Relaxed structures: P4/mmm NbRu(110) on Cmcm TiSi2(010)

6 cells of NbRu(110) on 7 of TiSi2(010), with [1-1-2] along [10-2]; the film is strained by +2.2% and −1.9% in the plane and −0.1% along its normal. The learned potential PET-MAD placed the film on the substrate, for up to three pairs of terminations. DFT then relaxed up to 6 Å on each side of the interface, with the rest of the substrate held and the rest of the film rigid, and the same atoms of each slab alone.

The interface (36 Nb, 36 Ru, 56 Si and 28 Ti atoms), relaxed in r2SCAN+rVV10:
156
Lattice="3.5224 7.1268 0 -10.5672 3.5634 0 0 0 38.4" pbc="T T F"
Ti -0.003 0.891 7.086
Ti -7.048 4.454 7.086
Ti -3.526 4.454 7.086
Ti -0.003 4.454 7.086
Ti -7.048 8.017 7.086
Ti -3.525 8.017 7.086
Ti -0.003 8.017 7.086
Si -5.287 2.673 7.269
Si -1.764 2.673 7.269
Si -8.809 6.236 7.269
Si -5.287 6.236 7.269
Si -1.764 6.236 7.269
Si 1.758 6.236 7.269
Si -5.287 9.8 7.269
Si -1.762 0.889 8.997
Si -8.807 4.453 8.997
Si -5.284 4.453 8.997
Si -1.762 4.453 8.997
Si 1.76 4.453 8.997
Si -5.284 8.016 8.997
Si -1.762 8.016 8.997
Ti -7.044 2.67 9.666
Ti -3.522 2.67 9.666
Ti 0.001 2.67 9.666
Ti -7.044 6.234 9.666
Ti -3.522 6.234 9.666
Ti 0.001 6.234 9.666
Ti -7.044 9.797 9.666
Si 0 0.891 11.619
Si -5.284 2.673 11.626
Si -1.761 2.673 11.626
Si -7.045 4.454 11.619
Si -3.522 4.454 11.619
Si 0 4.454 11.619
Si -8.806 6.236 11.626
Si -5.284 6.236 11.626
Si -1.761 6.236 11.626
Si 1.761 6.236 11.626
Si -7.045 8.018 11.619
Si -3.522 8.018 11.619
Si 0 8.018 11.619
Si -5.284 9.799 11.626
Ti -1.761 0.891 13.606
Ti -8.806 4.454 13.606
Ti -5.284 4.454 13.606
Ti -1.761 4.454 13.606
Ti 1.761 4.454 13.606
Ti -5.284 8.018 13.606
Ti -1.761 8.018 13.606
Si -7.05 2.679 14.176
Si -3.52 2.673 14.152
Si 0.004 2.666 14.183
Si -7.049 6.24 14.173
Si -3.512 6.237 14.157
Si -0.008 6.234 14.158
Si -7.042 9.797 14.177
Si -3.527 4.457 15.745
Si -3.502 8.009 15.749
Si 0.01 8.014 15.741
Si -0.002 0.876 15.774
Si -7.051 4.472 15.768
Si -0.016 4.466 15.754
Si -7.046 8.016 15.772
Ti -5.293 2.651 16.293
Ti -1.748 2.701 16.323
Ti 1.743 6.21 16.316
Ti -5.262 6.265 16.303
Ti -8.847 6.247 16.404
Ti -5.252 9.789 16.399
Ti -1.758 6.232 16.461
Si -5.309 4.471 18.132
Si -1.768 0.878 18.151
Si -3.548 2.681 18.278
Si -7.045 6.302 18.309
Si -7.044 9.736 18.334
Si -6.957 2.704 18.37
Si -0.123 2.653 18.432
Si -1.867 4.398 18.4
Si 1.752 4.443 18.422
Si -8.82 4.455 18.39
Si -3.634 6.181 18.413
Si 0.128 6.273 18.413
Si -5.258 8.008 18.409
Si -1.669 8.054 18.365
Ru -0.288 0.694 20.041
Ru -6.816 4.648 19.999
Nb -3.998 4.274 20.338
Nb -1.722 6.233 20.317
Nb -7.017 7.993 20.317
Nb -3.085 1.102 20.392
Ru -5.765 2.061 20.406
Ru -1.309 3.339 20.532
Ru 0.884 5.358 20.591
Nb -9.083 6.15 20.572
Ru -4.351 7.097 20.594
Nb -5.04 9.877 20.564
Nb -5.813 6.013 22.416
Nb 2.463 6.315 22.422
Nb -2.92 8.055 22.523
Nb -3.582 2.722 22.577
Ru -6.269 3.523 22.632
Nb -0.344 4.286 22.614
Ru -2.887 5.382 22.626
Ru -0.962 1.679 22.662
Nb -8.861 4.487 22.658
Ru -0.304 7.028 22.662
Ru -8.229 7.256 22.736
Ru -5.611 8.728 22.741
Nb -4.5 4.291 24.646
Nb -2.438 1.016 24.699
Nb 0.814 2.468 24.741
Nb -7.746 2.808 24.744
Ru -1.787 3.626 24.83
Ru 0.977 5.346 24.814
Ru -7.041 5.42 24.813
Nb -1.675 6.218 24.758
Ru -4.324 7.067 24.793
Nb -6.956 7.988 24.803
Ru -1.655 8.805 24.808
Ru -6.961 10.561 24.806
Ru -0.822 1.758 26.936
Nb -3.465 2.649 26.944
Ru -6.106 3.54 26.936
Nb -8.748 4.431 26.944
Nb -0.529 4.431 26.944
Ru -3.171 5.322 26.936
Nb -5.813 6.213 26.944
Nb 2.406 6.213 26.944
Ru -8.454 7.103 26.936
Ru -0.235 7.103 26.936
Nb -2.877 7.994 26.944
Ru -5.519 8.885 26.936
Nb -2.286 0.87 29.148
Ru -4.93 1.756 29.076
Nb -7.569 2.652 29.148
Nb 0.65 2.652 29.148
Ru -10.214 3.538 29.076
Ru -1.995 3.538 29.076
Nb -4.634 4.434 29.148
Ru -7.279 5.32 29.076
Ru 0.94 5.32 29.076
Nb -1.698 6.215 29.148
Ru -4.343 7.101 29.076
Nb -6.982 7.997 29.148
Ru -0.816 1.759 31.124
Ru -6.1 3.541 31.124
Ru -3.164 5.323 31.124
Ru -8.448 7.104 31.124
Ru -0.229 7.104 31.124
Ru -5.513 8.886 31.124
Nb -3.463 2.649 31.304
Nb -8.746 4.43 31.304
Nb -0.527 4.43 31.304
Nb -5.811 6.212 31.304
Nb 2.408 6.212 31.304
Nb -2.876 7.994 31.304

The strained slab of P4/mmm NbRu(110) alone (36 Nb and 36 Ru atoms), relaxed in r2SCAN+rVV10:
72
Lattice="3.5224 7.1268 0 -10.5672 3.5634 0 0 0 24" pbc="T T F"
Nb -1.581 6.102 6.55
Nb -6.865 7.884 6.549
Nb -2.415 1.026 6.598
Nb 0.769 2.319 6.593
Nb -7.699 2.806 6.598
Nb -4.516 4.1 6.594
Ru -1.682 3.495 6.815
Ru 0.959 5.24 6.793
Ru -6.968 5.277 6.814
Ru -4.325 7.023 6.793
Ru -1.596 8.686 6.784
Ru -6.879 10.468 6.784
Nb 2.313 6.145 8.74
Nb -2.971 7.926 8.74
Ru -1.074 1.573 8.825
Nb -3.62 2.768 8.787
Ru -6.358 3.355 8.824
Nb -0.225 4.152 8.806
Nb -8.903 4.55 8.788
Ru -2.759 5.34 8.787
Nb -5.51 5.934 8.805
Ru -8.043 7.122 8.788
Ru -0.261 7.054 8.782
Ru -5.544 8.836 8.782
Nb -2.483 1.042 10.931
Nb -7.767 2.824 10.931
Nb -1.642 6.178 10.94
Nb -6.926 7.96 10.94
Nb 0.818 2.458 10.966
Ru -1.759 3.589 10.972
Nb -4.466 4.239 10.966
Ru 0.976 5.308 10.987
Ru -7.042 5.371 10.972
Ru -4.308 7.09 10.987
Ru -1.685 8.754 10.962
Ru -6.968 10.536 10.962
Ru -0.827 1.752 13.125
Nb -3.47 2.643 13.132
Ru -6.111 3.533 13.125
Nb -8.753 4.424 13.132
Nb -0.534 4.424 13.132
Ru -3.176 5.315 13.125
Nb -5.818 6.206 13.132
Nb 2.401 6.206 13.132
Ru -8.459 7.097 13.125
Ru -0.24 7.097 13.125
Nb -2.883 7.988 13.132
Ru -5.524 8.878 13.125
Nb -2.291 0.864 15.336
Ru -4.936 1.75 15.264
Nb -7.574 2.645 15.336
Nb 0.645 2.645 15.336
Ru -10.219 3.532 15.264
Ru -2 3.532 15.264
Nb -4.639 4.427 15.336
Ru -7.284 5.313 15.264
Ru 0.935 5.313 15.264
Nb -1.704 6.209 15.336
Ru -4.348 7.095 15.264
Nb -6.987 7.99 15.336
Ru -0.821 1.753 17.313
Ru -6.105 3.534 17.313
Ru -3.17 5.316 17.313
Ru -8.453 7.098 17.313
Ru -0.234 7.098 17.313
Ru -5.518 8.88 17.313
Nb -3.468 2.642 17.493
Nb -8.751 4.424 17.493
Nb -0.532 4.424 17.493
Nb -5.816 6.206 17.493
Nb 2.403 6.206 17.493
Nb -2.881 7.987 17.493

The interface (36 Nb, 36 Ru, 56 Si and 28 Ti atoms), relaxed in r2SCAN+rVV10:
156
Lattice="3.5224 7.1268 0 -10.5672 3.5634 0 0 0 38.4" pbc="T T F"
Si -1.76 0.889 6.836
Si -8.805 4.452 6.836
Si -5.283 4.452 6.836
Si -1.76 4.452 6.836
Si 1.762 4.452 6.836
Si -5.283 8.015 6.836
Si -1.76 8.015 6.836
Ti -7.045 2.671 7.426
Ti -3.522 2.671 7.426
Ti 0 2.671 7.426
Ti -7.045 6.235 7.426
Ti -3.522 6.235 7.426
Ti 0 6.235 7.426
Ti -7.045 9.798 7.426
Si 0.002 0.893 9.379
Si -5.282 2.675 9.4
Si -1.76 2.675 9.4
Si -7.043 4.457 9.379
Si -3.52 4.457 9.379
Si 0.002 4.457 9.379
Si -8.805 6.238 9.4
Si -5.282 6.238 9.4
Si -1.76 6.238 9.4
Si 1.763 6.238 9.4
Si -7.043 8.02 9.379
Si -3.52 8.02 9.379
Si 0.002 8.02 9.379
Si -5.282 9.802 9.4
Ti -1.761 0.891 11.396
Ti -8.806 4.454 11.396
Ti -5.284 4.454 11.396
Ti -1.761 4.454 11.396
Ti 1.761 4.454 11.396
Ti -5.284 8.018 11.396
Ti -1.761 8.018 11.396
Si -7.045 2.673 11.968
Si -3.522 2.673 11.968
Si 0 2.673 11.968
Si -7.045 6.236 11.968
Si -3.522 6.236 11.968
Si 0 6.236 11.968
Si -7.045 9.799 11.968
Si 0 0.891 13.544
Si -7.045 4.454 13.544
Si -3.522 4.454 13.544
Si 0 4.454 13.544
Si -7.045 8.018 13.544
Si -3.522 8.018 13.544
Si 0 8.018 13.544
Ti -5.285 2.669 14.119
Ti -1.764 2.669 14.12
Ti -8.807 6.243 14.118
Ti -5.283 6.233 14.117
Ti -1.762 6.243 14.128
Ti 1.761 6.235 14.116
Ti -5.284 9.799 14.12
Si -1.761 0.89 16.128
Si -7.046 2.662 16.136
Si -3.52 2.664 16.125
Si 0.002 2.675 16.125
Si -5.307 4.447 16.119
Si -1.773 4.45 16.102
Si -8.815 4.454 16.121
Si 1.774 4.458 16.107
Si -7.041 6.231 16.131
Si -3.533 6.246 16.129
Si 0.001 6.236 16.129
Si -5.28 8.021 16.119
Si -1.754 8.018 16.146
Si -7.048 9.812 16.131
Ti -7.028 8.049 18.05
Ti 0 0.918 18.088
Ti -7.085 4.417 18.069
Ti -0.017 4.438 18.063
Ti -3.557 4.46 18.061
Ti -3.509 8.024 18.125
Ti 0.034 8.005 18.111
Si -1.785 2.662 18.701
Si -8.827 6.34 18.741
Si -5.261 6.122 18.768
Si -1.829 6.282 18.768
Si -5.239 9.803 18.81
Si 1.792 6.109 18.934
Si -5.271 2.76 19.001
Ru -1.235 8.051 20.537
Ru -6.805 9.938 20.508
Ru 1.916 4.305 20.642
Nb -1.879 0.712 20.743
Ru -0.532 2.904 20.691
Nb -3.312 3.397 20.674
Ru -5.867 4.634 20.662
Nb -0.413 5.516 20.694
Ru -3.428 6.215 20.652
Nb -5.902 7.492 20.704
Nb -8.629 4.945 20.755
Nb -3.616 9.336 20.796
Ru -1.835 4.587 22.815
Nb -4.609 5.179 22.823
Ru -7.159 6.336 22.808
Nb -2.018 7.186 22.789
Nb -7.311 8.999 22.817
Ru -0.086 0.873 22.894
Nb -2.72 1.991 22.909
Ru -5.349 2.639 22.866
Nb 0.736 3.362 22.891
Nb -7.961 3.675 22.914
Ru 0.693 6.268 22.929
Ru -4.573 7.962 22.933
Nb -3.502 3.426 24.988
Nb -8.775 5.19 24.995
Nb -0.715 5.369 25.008
Nb -6.006 7.139 25.001
Nb 2.005 7.374 25.031
Nb -3.28 9.14 25.017
Ru -0.817 2.801 25.067
Ru 1.923 4.487 25.061
Ru -6.083 4.579 25.055
Ru -3.361 6.259 25.064
Ru -0.741 7.952 25.057
Ru -6.039 9.725 25.056
Ru 0.123 0.932 27.198
Nb -2.519 1.824 27.205
Ru -5.161 2.714 27.198
Nb -7.803 3.605 27.205
Nb 0.416 3.605 27.205
Ru -2.225 4.496 27.198
Nb -4.867 5.387 27.205
Ru -7.509 6.278 27.198
Ru 0.71 6.278 27.198
Nb -1.932 7.169 27.205
Ru -4.574 8.059 27.198
Nb -7.216 8.95 27.205
Ru -1.05 2.712 29.337
Ru -6.333 4.494 29.337
Ru 1.886 4.494 29.337
Ru -3.398 6.276 29.337
Ru -0.463 8.058 29.337
Ru -5.746 9.839 29.337
Nb -3.688 3.608 29.41
Nb -8.972 5.39 29.41
Nb -0.753 5.39 29.41
Nb -6.037 7.171 29.41
Nb 2.182 7.171 29.41
Nb -3.101 8.953 29.41
Ru 0.129 0.934 31.386
Ru -5.155 2.715 31.386
Ru -2.219 4.497 31.386
Ru -7.503 6.279 31.386
Ru 0.716 6.279 31.386
Ru -4.567 8.06 31.386
Nb -2.517 1.823 31.566
Nb -7.801 3.605 31.566
Nb 0.418 3.605 31.566
Nb -4.865 5.386 31.566
Nb -1.93 7.168 31.566
Nb -7.214 8.95 31.566

The interface (36 Nb, 36 Ru, 56 Si and 28 Ti atoms), relaxed in r2SCAN+rVV10:
156
Lattice="3.5224 7.1268 0 -10.5672 3.5634 0 0 0 38.4" pbc="T T F"
Si -0.004 0.892 6.993
Si -5.285 2.679 7.009
Si -1.763 2.679 7.009
Si -7.049 4.456 6.993
Si -3.527 4.456 6.993
Si -0.004 4.456 6.993
Si -8.808 6.242 7.009
Si -5.285 6.242 7.009
Si -1.763 6.242 7.009
Si 1.759 6.242 7.009
Si -7.049 8.019 6.993
Si -3.527 8.019 6.993
Si -0.004 8.019 6.993
Si -5.285 9.806 7.009
Ti -1.764 0.892 9.023
Ti -8.809 4.455 9.023
Ti -5.286 4.455 9.023
Ti -1.764 4.455 9.023
Ti 1.759 4.455 9.023
Ti -5.286 8.019 9.023
Ti -1.764 8.019 9.023
Si -7.048 2.674 9.51
Si -3.525 2.674 9.51
Si -0.003 2.674 9.51
Si -7.048 6.238 9.51
Si -3.525 6.238 9.51
Si -0.003 6.238 9.51
Si -7.048 9.801 9.51
Si 0 0.89 11.127
Si -7.045 4.454 11.127
Si -3.523 4.454 11.127
Si 0 4.454 11.127
Si -7.045 8.017 11.127
Si -3.523 8.017 11.127
Si 0 8.017 11.127
Ti -5.284 2.673 11.746
Ti -1.761 2.673 11.746
Ti -8.806 6.236 11.746
Ti -5.284 6.236 11.746
Ti -1.761 6.236 11.746
Ti 1.761 6.236 11.746
Ti -5.284 9.799 11.746
Si -1.761 0.898 13.73
Si -3.521 2.683 13.744
Si -0.001 2.657 13.742
Si 1.761 4.441 13.733
Si -5.288 4.463 13.73
Si -1.761 4.453 13.726
Si -0.001 6.239 13.738
Si -1.763 8.025 13.747
Si -7.053 2.671 13.761
Si -8.812 4.444 13.752
Si -7.052 6.234 13.76
Si -3.529 6.245 13.753
Si -5.292 8.024 13.763
Si -7.041 9.789 13.758
Ti -0.052 0.863 15.697
Ti 0.031 4.414 15.664
Ti -7.015 4.455 15.703
Ti -3.551 4.464 15.681
Ti -3.539 8.036 15.749
Ti 0.024 8.052 15.711
Ti -7.066 8.008 15.771
Si -1.732 6.131 16.333
Si 1.724 6.242 16.31
Si -5.266 2.757 16.361
Si -1.744 2.756 16.494
Si -8.841 6.052 16.473
Si -5.299 6.254 16.478
Si -5.293 9.881 16.654
Si 1.608 4.413 17.799
Si -1.727 8.027 17.779
Si -1.751 0.834 18.008
Si -5.252 4.497 18.126
Ti -3.344 6.171 18.282
Ti -0.07 6.284 18.334
Si -5.255 7.944 18.279
Ti 0.032 2.54 18.448
Ti -6.937 2.628 18.435
Ti -3.483 2.638 18.411
Ti -7.206 6.231 18.497
Ti -7.171 9.616 18.472
Si -1.649 4.385 18.864
Si -8.82 4.221 19.014
Ru -4.1 4.215 20.431
Nb 1.087 4.816 20.45
Nb -1.618 8.517 20.419
Ru 1.023 7.447 20.537
Nb -4.329 6.853 20.648
Nb -6.709 4.724 20.655
Ru -6.848 7.694 20.737
Ru -4.413 9.407 20.721
Ru -9.376 5.94 20.783
Ru -1.721 5.866 20.76
Nb -1.665 2.809 20.907
Nb -6.987 10.666 20.947
Ru -3.593 2.166 22.73
Nb -6.029 3.221 22.68
Nb -0.264 6.751 22.735
Ru -0.207 4.112 22.824
Nb -2.921 4.777 22.808
Ru 2.246 5.729 22.831
Nb -8.123 6.623 22.84
Ru -2.931 7.617 22.834
Nb -0.788 1.4 22.936
Ru -8.587 4.072 22.945
Ru -5.466 5.925 22.864
Nb -5.617 8.673 22.881
Nb -1.734 2.972 24.924
Nb -1.487 8.715 24.935
Nb -6.822 10.496 24.925
Ru 0.995 2.375 25.031
Ru -4.299 4.15 24.996
Nb -6.99 4.761 24.973
Nb 1.011 4.938 24.995
Ru -1.617 5.851 24.997
Nb -4.216 6.746 24.978
Ru 0.998 7.513 24.996
Ru -6.893 7.624 25.033
Ru -4.179 9.309 25.04
Nb -0.739 1.39 27.159
Ru -3.38 2.28 27.152
Nb -6.022 3.171 27.159
Ru -8.664 4.062 27.152
Ru -0.445 4.062 27.152
Nb -3.087 4.953 27.159
Ru -5.728 5.844 27.152
Ru 2.491 5.844 27.152
Nb -8.371 6.735 27.159
Nb -0.152 6.735 27.159
Ru -2.793 7.626 27.152
Nb -5.435 8.516 27.159
Ru 0.731 2.279 29.291
Ru -4.553 4.06 29.291
Ru -1.618 5.842 29.291
Ru -6.901 7.624 29.291
Ru 1.318 7.624 29.291
Ru -3.966 9.405 29.291
Nb -1.908 3.174 29.364
Nb -7.192 4.956 29.364
Nb 1.027 4.956 29.364
Nb -4.256 6.738 29.364
Nb -1.321 8.519 29.364
Nb -6.604 10.301 29.364
Ru -3.374 2.281 31.34
Ru -8.658 4.063 31.34
Ru -0.439 4.063 31.34
Ru -5.722 5.845 31.34
Ru 2.497 5.845 31.34
Ru -2.787 7.627 31.34
Nb -0.737 1.389 31.52
Nb -6.02 3.171 31.52
Nb -3.085 4.953 31.52
Nb -8.369 6.734 31.52
Nb -0.15 6.734 31.52
Nb -5.433 8.516 31.52
